Relaxed structures from a DFT study of an O vacancy holding one H in amorphous In-Ga-Zn oxide (In:Ga:Zn = 1:2:1)

They can include metastable forms and reference structures, such as a clean host or a free molecule. Learned potentials proposed many of the starting structures, and made any amorphous part.

A periodic cell (Ga36HIn18O98Zn18, charge +1), relaxed in r2SCAN:
171
Lattice="13.0226 0 0 0 13.0226 0 0 0 13.0226" pbc="T T T"
Ga 3.93 2.675 0.005
O 11.013 12.961 0.096
O 0.902 12.149 0.215
Zn 7.097 1.529 0.316
O 2.091 6.555 0.478
O 6.54 9.183 0.454
Ga 6.021 7.406 0.566
Zn 9.03 6.893 0.673
O 4.085 11.108 0.728
O 10.88 2.89 0.866
O 7.334 3.568 0.94
Ga 10.898 9.214 1.05
Zn 2.233 11.007 1.09
O 6.027 13 1.07
O 1.391 9.324 1.388
O 8.6 1.227 1.647
O 9.895 5.391 1.622
O 11.93 7.716 1.587
In 12.356 12.218 1.579
O 4.566 2.426 1.744
O 9.287 8.547 1.729
In 5.949 10.824 1.768
In 9.125 3.231 2.096
In 5.564 4.416 2.081
In 1.618 5.524 2.193
O 5.791 6.572 2.196
O 11.519 10.495 2.178
O 8.054 11.344 2.241
Zn 12.433 2.902 2.3
Ga 11.469 6.093 2.321
O 12.751 4.799 2.426
O 1.39 2.337 2.623
Zn 5.037 0.634 2.674
O 3.338 4.612 2.731
Zn 0.282 8.537 2.75
Ga 8.227 0.021 2.936
Ga 8.479 9.67 2.945
O 12.265 0.86 2.959
Ga 3.16 2.794 2.979
O 1.102 11.937 3.049
O 6.724 9.227 3.227
O 5.073 11.697 3.526
Ga 1.152 0.764 3.568
O 10.711 3.056 3.598
O 1.15 6.974 3.575
Ga 5.696 7.779 3.631
O 4.062 8.624 3.704
O 8.082 3.913 3.846
O 6.762 0.683 3.922
O 3.466 1.168 3.866
O 5.291 3.683 4.049
O 11.109 6.416 4.185
Zn 3.744 10.515 4.217
O 9.667 13.02 4.174
Ga 10.963 1.352 4.251
Ga 0.488 10.79 4.408
O 12.542 9.179 4.51
O 9.496 9.758 4.49
Zn 10.752 8.312 4.646
In 9.706 4.836 4.764
In 2.645 7.686 4.88
In 6.818 2.624 5.001
O 5.934 6.653 5.049
O 2.051 10.079 5.053
Ga 4.953 5.083 5.217
Zn 12.911 5.992 5.231
Ga 5.745 12.421 5.174
In 10.37 11.432 5.32
O 1.213 0.893 5.395
O 0.631 4.201 5.504
O 3.269 5.638 5.583
O 12.413 11.665 5.605
H 6.917 11.452 5.85
O 4 11.893 5.944
In 3.237 0.876 6.005
O 11.607 1.265 5.952
O 8.923 6.326 6.09
O 5.575 0.999 6.234
O 1.071 7.246 6.202
Zn 12.256 3.127 6.288
O 10.391 3.71 6.296
Ga 2.21 4.312 6.395
Ga 12.993 0.136 6.648
O 8.03 2.067 6.58
O 6.019 4.386 6.595
Zn 7.091 6.116 6.608
Zn 12.86 8.711 6.579
O 3.31 2.856 6.673
O 3.622 8.571 6.651
O 10.867 8.617 6.851
O 11.831 6.031 7.075
In 2.671 10.602 7.102
Ga 10.237 6.817 7.287
O 10.188 11.545 7.423
Ga 9.43 2.868 7.531
Zn 7.104 10.925 7.543
O 1.569 12.5 7.526
Ga 6.901 1.034 7.626
Zn 4.874 3.315 7.791
Ga 4.995 8.441 7.861
O 1.073 9.39 7.918
In 2.165 7.319 7.971
O 6.455 7.345 8.037
O 8.341 9.516 7.992
O 2.073 5.124 8.101
Ga 10.148 9.825 8.115
O 12.502 3.281 8.175
O 5.406 10.221 8.165
O 12.275 0.297 8.463
O 7.361 12.542 8.494
O 9.469 1.438 8.707
Ga 10.463 12.938 8.712
O 6.069 2.075 8.834
In 12.868 5.24 8.751
O 9.242 6.885 8.921
O 9.131 4.027 8.95
Ga 7.818 8.075 8.992
O 3.815 7.855 9.13
O 2.88 11.028 9.236
O 0.704 7.062 9.445
Ga 1.343 12.181 9.355
O 4.083 3.521 9.616
In 12.827 2.053 9.738
O 10.852 9.358 9.75
Ga 2.622 4.569 9.845
Ga 4.602 10.831 9.757
Ga 9.654 5.406 10.038
In 0.808 9.035 10.077
O 11.429 5.769 10.173
O 0.976 3.866 10.346
O 0.307 11.01 10.321
O 10.164 12.133 10.332
O 1.269 0.665 10.443
Ga 5.535 2.758 10.443
Zn 7.061 12.744 10.39
In 8.945 2.594 10.531
O 5.136 12.364 10.581
O 8.008 8.655 10.756
O 5.194 9.418 10.825
O 11.051 2.188 10.942
O 7.001 3.745 10.857
O 3.149 5.985 10.858
Zn 11.579 10.996 10.886
Ga 3.889 7.911 10.963
Ga 9.825 8.811 11.191
O 2.412 8.881 11.495
O 8.115 0.974 11.627
O 9.228 4.563 11.664
Ga 12.022 6.708 11.666
Ga 6.765 9.686 11.728
O 7.489 11.35 11.779
O 12.905 8.278 11.929
O 5.328 1.863 12.041
O 10.26 7.317 12.14
Ga 1.349 0.638 12.315
Zn 0.742 3.927 12.297
In 9.281 12.227 12.272
Ga 7.083 4.642 12.431
O 10.387 10.137 12.432
In 4.627 12.746 12.54
Ga 11.414 1.664 12.649
Ga 3.519 5.615 12.621
O 4.558 7.248 12.554
O 0.206 2.021 12.726
O 12.456 5.282 12.721
O 7.388 6.414 12.839
O 3.022 1.005 12.886
O 2.6 3.936 12.87
Zn 10.701 4.554 12.888
O 5.107 4.58 12.996
Ga 1.48 8.218 12.96

A periodic cell (Ga36HIn18O98Zn18, charge +1), relaxed in HSE06:
171
Lattice="13.0226 0 0 0 13.0226 0 0 0 13.0226" pbc="T T T"
O 10.997 12.966 0.098
O 0.893 12.158 0.221
Zn 7.113 1.532 0.321
O 6.512 9.194 0.45
O 2.114 6.548 0.486
Ga 6.013 7.411 0.565
Zn 9.036 6.888 0.684
O 4.092 11.128 0.737
O 10.87 2.884 0.868
O 7.33 3.579 0.957
Ga 10.883 9.209 1.046
Zn 2.231 10.989 1.05
O 6.031 13.004 1.065
O 1.397 9.31 1.363
O 9.909 5.388 1.626
O 11.913 7.715 1.598
In 12.341 12.202 1.564
O 8.592 1.248 1.68
O 4.542 2.426 1.721
O 9.273 8.56 1.726
In 5.944 10.832 1.78
In 9.126 3.241 2.108
In 5.525 4.418 2.067
In 1.637 5.548 2.208
O 5.75 6.578 2.189
O 11.513 10.489 2.156
Zn 12.421 2.916 2.305
Ga 11.478 6.088 2.331
O 8.033 11.35 2.274
O 12.778 4.813 2.406
O 1.364 2.281 2.635
Zn 5.063 0.65 2.679
O 3.312 4.57 2.734
Zn 0.285 8.535 2.735
O 12.225 0.831 2.95
Ga 3.124 2.756 2.946
Ga 8.225 0.028 2.95
Ga 8.471 9.674 2.951
O 1.059 11.924 3.055
O 6.721 9.22 3.216
O 5.08 11.697 3.538
Ga 1.061 0.733 3.578
O 10.731 3.058 3.594
O 1.178 6.994 3.573
Ga 5.69 7.781 3.627
O 4.061 8.626 3.732
O 6.768 0.694 3.934
O 3.536 1.205 3.878
O 8.133 3.897 3.874
O 5.351 3.726 4.031
O 9.653 0.008 4.2
O 11.113 6.407 4.19
Zn 3.753 10.515 4.248
Ga 10.95 1.356 4.25
Ga 0.48 10.79 4.426
O 12.555 9.175 4.507
O 9.504 9.767 4.484
Zn 10.767 8.321 4.647
In 9.723 4.837 4.786
In 2.651 7.688 4.894
In 6.831 2.632 4.992
O 5.942 6.666 5.044
O 2.046 10.101 5.074
Ga 4.971 5.094 5.211
Ga 5.742 12.432 5.178
Zn 12.913 5.99 5.255
In 10.351 11.44 5.324
O 1.237 0.834 5.391
O 0.638 4.203 5.518
O 3.281 5.636 5.566
O 12.385 11.659 5.605
H 6.919 11.463 5.841
O 11.648 1.272 5.923
In 3.259 0.899 5.965
O 3.997 11.912 5.958
O 8.935 6.317 6.101
O 5.577 1.007 6.23
O 1.082 7.248 6.205
Zn 12.256 3.13 6.308
O 10.383 3.689 6.3
Ga 2.222 4.321 6.39
Ga 12.989 0.119 6.65
O 8.008 2.087 6.591
O 6.012 4.399 6.596
Zn 7.091 6.13 6.607
Zn 12.872 8.712 6.593
O 3.3 2.854 6.678
O 3.62 8.58 6.66
O 10.872 8.617 6.86
O 11.828 6.031 7.086
In 2.661 10.615 7.108
Ga 10.24 6.823 7.295
O 10.174 11.545 7.419
Ga 9.408 2.875 7.539
O 1.524 12.458 7.542
Ga 6.884 1.045 7.626
Zn 7.101 10.93 7.557
Zn 4.869 3.324 7.791
Ga 4.994 8.448 7.865
O 1.094 9.379 7.931
In 2.174 7.321 7.969
O 6.456 7.36 8.037
O 8.337 9.515 7.998
O 2.084 5.132 8.093
Ga 10.138 9.826 8.11
O 12.507 3.296 8.191
O 5.407 10.221 8.173
O 12.25 0.322 8.446
O 7.35 12.556 8.491
O 9.461 1.446 8.711
Ga 10.454 12.947 8.701
O 6.052 2.075 8.838
In 12.874 5.245 8.753
O 9.237 6.88 8.92
O 9.126 4.024 8.96
Ga 7.819 8.074 8.996
O 3.823 7.839 9.125
O 2.896 11.047 9.231
O 0.712 7.061 9.422
Ga 1.343 12.164 9.366
O 4.1 3.553 9.621
In 12.816 2.05 9.729
O 10.824 9.354 9.745
Ga 2.623 4.574 9.835
Ga 4.607 10.832 9.762
Ga 9.662 5.404 10.035
In 0.827 9.015 10.078
O 11.43 5.789 10.157
O 0.987 3.855 10.33
O 0.314 10.979 10.315
O 10.19 12.133 10.317
O 1.232 0.649 10.441
Ga 5.543 2.776 10.441
Zn 7.058 12.748 10.393
In 8.957 2.602 10.54
O 5.145 12.345 10.612
O 8.001 8.645 10.76
O 5.199 9.418 10.82
O 11.055 2.179 10.946
O 7.013 3.742 10.88
O 3.133 5.989 10.854
Zn 11.581 10.963 10.866
Ga 3.898 7.907 10.954
Ga 9.814 8.806 11.193
O 2.421 8.869 11.488
O 8.132 0.978 11.626
O 9.245 4.563 11.653
Ga 12.013 6.702 11.665
Ga 6.764 9.69 11.728
O 7.525 11.336 11.756
O 12.926 8.249 11.914
O 5.324 1.87 12.029
O 10.264 7.324 12.147
In 9.302 12.229 12.227
Ga 1.337 0.637 12.309
Zn 0.749 3.921 12.278
Ga 7.069 4.643 12.449
O 10.392 10.127 12.422
O 4.574 7.233 12.528
Ga 3.523 5.611 12.604
In 4.63 12.754 12.55
Ga 11.413 1.664 12.654
O 0.202 2.018 12.726
O 12.456 5.272 12.698
O 3.02 0.998 12.845
O 2.612 3.931 12.842
Zn 10.703 4.549 12.896
O 7.385 6.41 12.864
Ga 1.491 8.197 12.948
Ga 3.922 2.664 13.006
O 5.109 4.588 12.996

A periodic cell (Ga36HIn18O98Zn18, net moment 1 μB), relaxed in r2SCAN:
171
Lattice="13.0226 0 0 0 13.0226 0 0 0 13.0226" pbc="T T T"
O 11.028 12.946 0.142
O 0.902 12.13 0.204
Zn 7.069 1.538 0.3
O 2.098 6.521 0.438
O 6.526 9.187 0.436
Ga 6.009 7.413 0.55
Zn 9.023 6.868 0.683
O 4.099 11.078 0.651
O 10.883 2.872 0.865
O 7.326 3.566 0.938
Ga 10.91 9.16 1.033
Zn 2.249 10.96 0.991
O 6.007 13.001 1.048
O 1.459 9.278 1.367
O 8.596 1.204 1.588
O 9.891 5.363 1.622
O 11.936 7.666 1.579
In 12.379 12.199 1.611
O 4.555 2.426 1.727
O 9.278 8.538 1.697
In 5.931 10.829 1.757
In 9.12 3.204 2.092
In 5.546 4.424 2.069
O 11.694 10.378 2.128
In 1.61 5.556 2.187
O 5.749 6.592 2.183
O 8.054 11.343 2.192
Zn 12.42 2.892 2.313
Ga 11.466 6.062 2.329
O 12.761 4.783 2.421
O 1.37 2.326 2.606
Zn 5.025 0.631 2.673
O 3.321 4.609 2.692
Zn 0.258 8.59 2.717
Ga 8.212 0.025 2.911
Ga 3.133 2.795 2.944
Ga 8.469 9.662 2.915
O 12.259 0.871 2.951
O 1.057 11.935 3.085
O 6.706 9.24 3.196
O 5.013 11.71 3.49
Ga 1.14 0.762 3.58
O 10.699 3.046 3.604
O 1.131 7.001 3.556
Ga 5.659 7.809 3.618
O 4.03 8.663 3.696
O 3.422 1.178 3.843
O 8.073 3.897 3.836
O 6.743 0.699 3.875
O 5.283 3.702 4.036
O 9.658 0.011 4.109
Ga 10.956 1.323 4.249
O 11.103 6.39 4.184
Zn 3.648 10.568 4.188
O 9.541 9.723 4.395
Ga 0.356 10.806 4.441
O 12.552 9.124 4.534
Zn 10.763 8.309 4.606
In 9.694 4.815 4.765
In 2.611 7.723 4.868
In 6.799 2.604 4.981
O 5.92 6.681 5.032
O 1.968 10.102 5.044
Ga 4.949 5.104 5.201
Zn 12.897 6.002 5.224
Ga 5.726 12.36 5.204
O 1.168 0.875 5.413
O 0.617 4.21 5.495
O 3.259 5.656 5.545
In 10.037 11.464 5.484
O 12.204 11.699 5.54
H 8.113 11.444 5.949
O 3.92 11.917 5.93
In 3.213 0.906 5.972
O 11.566 1.3 5.966
O 8.914 6.325 6.073
O 5.54 1.029 6.201
O 1.078 7.229 6.211
Zn 12.243 3.136 6.293
O 10.376 3.735 6.328
Ga 2.201 4.342 6.374
Ga 12.894 0.096 6.637
O 8.019 2.054 6.568
O 6.006 4.413 6.584
Zn 7.083 6.134 6.595
O 3.61 8.607 6.633
Zn 12.837 8.677 6.583
O 3.292 2.879 6.651
O 10.856 8.615 6.883
O 11.823 6.052 7.072
In 2.609 10.605 7.074
Ga 10.219 6.825 7.275
Zn 7.235 10.973 7.344
Ga 9.416 2.841 7.531
O 1.44 12.411 7.509
Ga 6.872 1.013 7.598
O 10.368 11.532 7.602
Zn 4.868 3.316 7.762
Ga 5.019 8.496 7.81
O 1.051 9.362 7.932
In 2.181 7.334 7.977
O 6.471 7.384 8.005
O 2.083 5.137 8.086
O 8.4 9.56 8.079
O 5.524 10.251 8.092
O 12.51 3.305 8.176
Ga 10.213 9.809 8.198
O 12.271 0.365 8.497
O 7.34 12.534 8.474
O 9.455 1.426 8.728
In 12.863 5.257 8.742
O 6.078 2.096 8.801
Ga 10.491 12.952 8.823
O 9.226 6.879 8.916
O 9.128 4.013 8.95
Ga 7.821 8.104 8.992
O 3.856 7.878 9.092
O 2.927 11.07 9.179
Ga 1.336 12.165 9.348
O 0.719 7.045 9.453
O 4.077 3.507 9.595
In 12.846 2.071 9.739
Ga 4.672 10.878 9.652
Ga 2.626 4.57 9.824
O 10.919 9.328 9.83
Ga 9.646 5.402 10.023
In 0.737 9.018 10.074
O 11.419 5.777 10.173
O 0.982 3.874 10.339
O 0.311 11.008 10.344
O 1.296 0.656 10.428
Ga 5.537 2.753 10.414
Zn 7.114 12.729 10.365
In 8.947 2.591 10.537
O 10.19 12.17 10.451
O 5.171 12.394 10.533
O 3.175 5.993 10.814
O 8.01 8.639 10.78
O 5.204 9.462 10.774
O 6.997 3.744 10.851
Ga 3.904 7.951 10.923
O 11.057 2.189 10.953
Zn 11.596 11.011 10.982
Ga 9.82 8.812 11.226
O 2.397 8.873 11.452
O 8.11 0.978 11.63
O 9.223 4.568 11.659
Ga 12.009 6.691 11.681
Ga 6.758 9.697 11.714
O 7.491 11.356 11.786
O 12.902 8.256 11.946
O 5.324 1.866 12.019
O 10.267 7.319 12.176
Ga 1.358 0.613 12.298
Zn 0.75 3.913 12.292
Ga 7.077 4.639 12.427
In 9.254 12.245 12.366
O 4.561 7.267 12.512
O 10.379 10.137 12.467
In 4.646 12.729 12.49
Ga 3.536 5.613 12.575
Ga 11.426 1.642 12.653
O 0.218 2.002 12.7
O 12.453 5.254 12.714
O 2.623 3.92 12.802
O 7.38 6.409 12.846
O 3.031 0.974 12.876
Zn 10.695 4.53 12.884
Ga 1.503 8.19 12.93
Ga 3.923 2.649 13.008
O 5.117 4.599 12.986

A periodic cell (Ga36HIn18O98Zn18, net moment 1 μB), relaxed in HSE06:
171
Lattice="13.0226 0 0 0 13.0226 0 0 0 13.0226" pbc="T T T"
O 0.897 12.143 0.212
O 11.006 12.956 0.151
Zn 7.088 1.539 0.307
O 6.498 9.199 0.43
O 2.122 6.519 0.451
Ga 6.005 7.418 0.549
Zn 9.029 6.865 0.695
O 4.102 11.103 0.666
O 10.874 2.87 0.867
O 7.322 3.58 0.955
Ga 10.892 9.161 1.034
Zn 2.246 10.949 0.96
O 6.01 13.006 1.044
O 1.457 9.271 1.342
O 8.584 1.232 1.626
O 9.906 5.364 1.627
O 11.915 7.67 1.59
In 12.365 12.188 1.597
O 4.534 2.429 1.707
O 9.261 8.554 1.692
In 5.926 10.837 1.769
In 9.121 3.216 2.105
In 5.511 4.426 2.057
O 11.683 10.38 2.108
In 1.631 5.577 2.201
O 5.714 6.597 2.175
O 8.028 11.35 2.233
Zn 12.412 2.907 2.318
Ga 11.477 6.059 2.338
O 12.788 4.799 2.398
O 1.347 2.281 2.62
Zn 5.047 0.643 2.679
O 3.299 4.574 2.699
Zn 0.26 8.589 2.702
Ga 8.211 0.033 2.927
O 12.228 0.848 2.94
Ga 3.102 2.764 2.913
Ga 8.457 9.665 2.925
O 1.018 11.925 3.09
O 6.698 9.23 3.183
O 1.159 7.022 3.549
O 5.022 11.709 3.503
Ga 1.064 0.735 3.59
O 10.719 3.05 3.599
Ga 5.65 7.808 3.613
O 4.027 8.663 3.722
O 3.48 1.208 3.847
O 6.747 0.71 3.886
O 8.12 3.881 3.864
O 5.34 3.742 4.022
O 9.649 0.025 4.131
Ga 10.948 1.329 4.245
O 11.108 6.379 4.189
Zn 3.662 10.564 4.221
O 9.541 9.723 4.393
O 12.561 9.125 4.529
Ga 0.35 10.808 4.456
Zn 10.776 8.316 4.607
In 9.71 4.814 4.787
In 2.613 7.725 4.879
In 6.811 2.609 4.97
O 5.927 6.691 5.026
O 1.964 10.12 5.062
Ga 4.962 5.114 5.199
Ga 5.725 12.368 5.209
Zn 12.894 5.994 5.254
O 1.194 0.822 5.41
O 0.622 4.21 5.51
O 3.267 5.653 5.531
In 10.021 11.465 5.479
O 12.184 11.691 5.543
In 3.235 0.926 5.933
O 11.611 1.305 5.934
H 8.12 11.458 5.928
O 3.914 11.935 5.942
O 8.924 6.314 6.085
O 5.539 1.038 6.195
O 1.083 7.231 6.211
Zn 12.243 3.136 6.316
O 10.366 3.707 6.33
Ga 2.211 4.346 6.37
Ga 12.891 0.08 6.636
O 7.991 2.076 6.582
O 5.995 4.43 6.591
Zn 7.081 6.149 6.594
O 3.608 8.612 6.641
Zn 12.85 8.683 6.593
O 3.284 2.875 6.656
O 10.866 8.611 6.894
O 11.816 6.043 7.082
In 2.605 10.616 7.079
Ga 10.221 6.829 7.283
Zn 7.237 10.975 7.363
Ga 9.39 2.848 7.54
O 1.396 12.367 7.524
Ga 6.85 1.02 7.596
O 10.353 11.531 7.595
Zn 4.863 3.325 7.765
Ga 5.015 8.502 7.817
O 1.075 9.35 7.942
In 2.19 7.33 7.969
O 6.469 7.396 8.008
O 2.093 5.142 8.079
O 8.397 9.549 8.075
O 5.517 10.251 8.102
O 12.515 3.321 8.194
Ga 10.203 9.81 8.189
O 12.252 0.391 8.475
O 7.33 12.549 8.472
O 9.452 1.433 8.733
In 12.867 5.263 8.744
O 6.054 2.088 8.807
Ga 10.487 12.96 8.803
O 9.22 6.871 8.916
O 9.122 4.01 8.961
Ga 7.822 8.098 8.994
O 3.856 7.864 9.088
O 2.937 11.087 9.175
O 0.729 7.042 9.429
Ga 1.335 12.147 9.355
O 4.094 3.541 9.603
In 12.835 2.068 9.731
Ga 4.672 10.877 9.66
Ga 2.627 4.576 9.817
O 10.885 9.323 9.824
Ga 9.653 5.398 10.021
In 0.777 8.998 10.073
O 11.42 5.798 10.157
O 0.995 3.86 10.326
O 0.324 10.974 10.339
O 1.257 0.64 10.426
Ga 5.546 2.772 10.415
O 10.231 12.173 10.432
Zn 7.104 12.735 10.366
In 8.961 2.596 10.545
O 5.175 12.37 10.566
O 3.16 5.997 10.814
O 8.001 8.63 10.78
O 5.208 9.457 10.768
O 7.009 3.742 10.873
Ga 3.915 7.943 10.915
Zn 11.599 10.965 10.95
O 11.063 2.181 10.958
Ga 9.806 8.804 11.226
O 2.412 8.863 11.453
O 8.129 0.979 11.629
O 9.242 4.566 11.65
Ga 12.002 6.688 11.677
Ga 6.757 9.7 11.712
O 7.53 11.341 11.759
O 12.927 8.229 11.925
O 5.323 1.874 12.009
O 10.271 7.324 12.181
Ga 1.347 0.615 12.292
Zn 0.757 3.909 12.274
In 9.282 12.242 12.306
Ga 7.064 4.642 12.444
O 4.579 7.251 12.489
O 10.382 10.126 12.455
In 4.646 12.74 12.504
Ga 3.539 5.61 12.563
Ga 11.424 1.643 12.661
O 0.213 2 12.702
O 12.454 5.248 12.689
O 3.029 0.975 12.832
O 2.633 3.919 12.785
Zn 10.7 4.528 12.893
O 7.38 6.405 12.869
Ga 1.512 8.172 12.922
Ga 3.918 2.643 12.988
O 5.117 4.606 12.987

A periodic cell (Ga36HIn18O98Zn18, charge -1), relaxed in r2SCAN:
171
Lattice="13.0226 0 0 0 13.0226 0 0 0 13.0226" pbc="T T T"
O 11.123 12.906 0.046
Zn 7.007 1.535 0.245
O 0.931 12.13 0.224
O 2.071 6.513 0.464
O 6.531 9.185 0.461
Ga 6.016 7.411 0.557
Zn 9.023 6.862 0.672
O 10.9 2.86 0.833
O 4.074 11.078 0.762
O 7.348 3.511 0.897
Ga 10.914 9.176 1.062
Zn 2.224 10.98 1.134
O 6.003 12.984 1.051
O 8.722 1.034 1.272
O 1.443 9.262 1.403
O 9.896 5.343 1.583
O 11.934 7.666 1.586
In 12.391 12.206 1.606
O 4.605 2.437 1.725
O 9.289 8.514 1.713
In 5.925 10.827 1.822
In 9.133 3.118 2.029
In 5.6 4.415 2.083
In 1.635 5.536 2.222
O 5.776 6.584 2.193
O 11.707 10.394 2.156
O 8.055 11.316 2.17
Zn 12.472 2.879 2.262
Ga 11.466 6.04 2.293
O 12.775 4.774 2.389
O 1.418 2.354 2.624
O 3.366 4.621 2.701
Zn 0.261 8.544 2.746
Ga 8.304 0.03 2.771
Zn 5.131 0.616 2.764
O 12.356 0.879 2.917
Ga 3.187 2.801 2.928
Ga 8.474 9.65 2.923
O 1.132 11.91 3.063
O 6.71 9.228 3.205
O 10.701 3.019 3.541
Ga 1.228 0.756 3.577
O 6.932 0.967 3.555
O 1.133 6.97 3.597
Ga 5.657 7.804 3.626
O 5.071 11.713 3.611
O 8.09 3.907 3.744
O 4.026 8.658 3.713
O 3.442 1.158 3.797
O 9.787 13.016 3.9
O 5.307 3.702 4.062
Ga 11.022 1.315 4.193
O 11.104 6.372 4.155
Zn 3.619 10.576 4.172
O 9.552 9.716 4.389
Ga 0.367 10.78 4.406
O 12.546 9.102 4.544
Zn 10.75 8.293 4.584
In 9.685 4.813 4.716
In 6.851 2.558 4.901
In 2.612 7.726 4.906
O 5.924 6.683 5.035
O 1.96 10.059 5.039
Ga 4.959 5.103 5.223
Zn 12.901 6.006 5.217
O 1.245 0.828 5.419
O 0.625 4.216 5.493
O 3.262 5.659 5.543
In 10.096 11.506 5.452
O 12.229 11.731 5.456
Ga 5.69 11.944 5.505
In 3.322 0.922 5.914
O 11.617 1.304 5.916
H 8.456 11.751 6.04
O 3.813 11.88 6.006
O 5.587 0.906 6.072
O 8.906 6.311 6.051
O 1.074 7.217 6.245
Zn 12.241 3.145 6.282
O 10.362 3.705 6.267
Ga 2.207 4.35 6.379
Ga 12.908 0.091 6.625
O 7.976 2.09 6.569
O 3.323 2.895 6.622
O 5.991 4.475 6.639
Zn 7.08 6.164 6.617
Zn 12.805 8.646 6.597
O 3.581 8.604 6.688
O 10.838 8.612 6.894
O 11.798 6.052 7.054
In 2.539 10.585 7.118
Zn 7.14 10.987 7.249
Ga 10.194 6.836 7.261
Ga 6.833 0.977 7.538
Ga 9.399 2.852 7.501
O 1.337 12.322 7.545
O 10.574 11.526 7.654
Zn 4.869 3.36 7.771
Ga 4.992 8.505 7.867
In 2.16 7.344 8.028
O 6.47 7.424 8.01
O 1.002 9.331 7.968
O 8.39 9.633 8.026
O 2.082 5.144 8.098
O 12.528 3.336 8.156
Ga 10.215 9.841 8.201
O 5.488 10.226 8.244
O 7.355 12.53 8.445
O 12.275 0.435 8.505
O 9.486 1.445 8.698
In 12.844 5.278 8.729
O 5.998 2.038 8.752
Ga 10.505 12.951 8.849
O 9.118 4.039 8.913
O 9.188 6.91 8.894
Ga 7.818 8.19 8.968
O 3.846 7.85 9.146
O 2.845 11.058 9.242
Ga 1.25 12.16 9.383
O 0.688 7.041 9.498
O 4.063 3.508 9.598
In 12.848 2.102 9.728
Ga 4.586 10.864 9.738
Ga 2.62 4.576 9.838
O 10.885 9.339 9.849
Ga 9.603 5.433 10.002
O 11.384 5.774 10.148
In 0.656 9.034 10.109
Zn 7.098 12.683 10.323
Ga 5.527 2.714 10.385
O 0.978 3.876 10.352
O 0.218 11.02 10.389
O 1.272 0.661 10.453
In 8.942 2.6 10.488
O 10.127 12.242 10.503
O 5.138 12.383 10.58
O 6.961 3.753 10.801
O 7.984 8.695 10.767
O 11.064 2.232 10.948
O 3.156 5.983 10.854
O 5.135 9.484 10.899
Ga 3.873 7.958 10.977
Zn 11.517 11.086 11.085
Ga 9.796 8.838 11.248
O 8.028 1.026 11.536
O 2.343 8.859 11.47
O 9.188 4.562 11.628
Ga 11.974 6.69 11.656
Ga 6.746 9.736 11.747
O 7.492 11.392 11.814
O 5.304 1.865 12.006
O 12.858 8.25 11.978
O 10.215 7.288 12.124
Ga 1.366 0.619 12.317
Zn 0.754 3.935 12.305
Ga 7.071 4.621 12.394
O 10.369 10.123 12.51
In 9.175 12.426 12.461
In 4.618 12.697 12.541
Ga 11.459 1.634 12.623
Ga 3.53 5.607 12.613
O 4.534 7.262 12.563
O 0.241 2.019 12.738
O 12.424 5.253 12.688
O 2.621 3.92 12.844
Zn 10.672 4.513 12.841
O 7.372 6.389 12.846
O 3.035 0.983 12.906
Ga 3.936 2.655 13.02
O 5.129 4.594 13
Ga 1.465 8.183 12.957
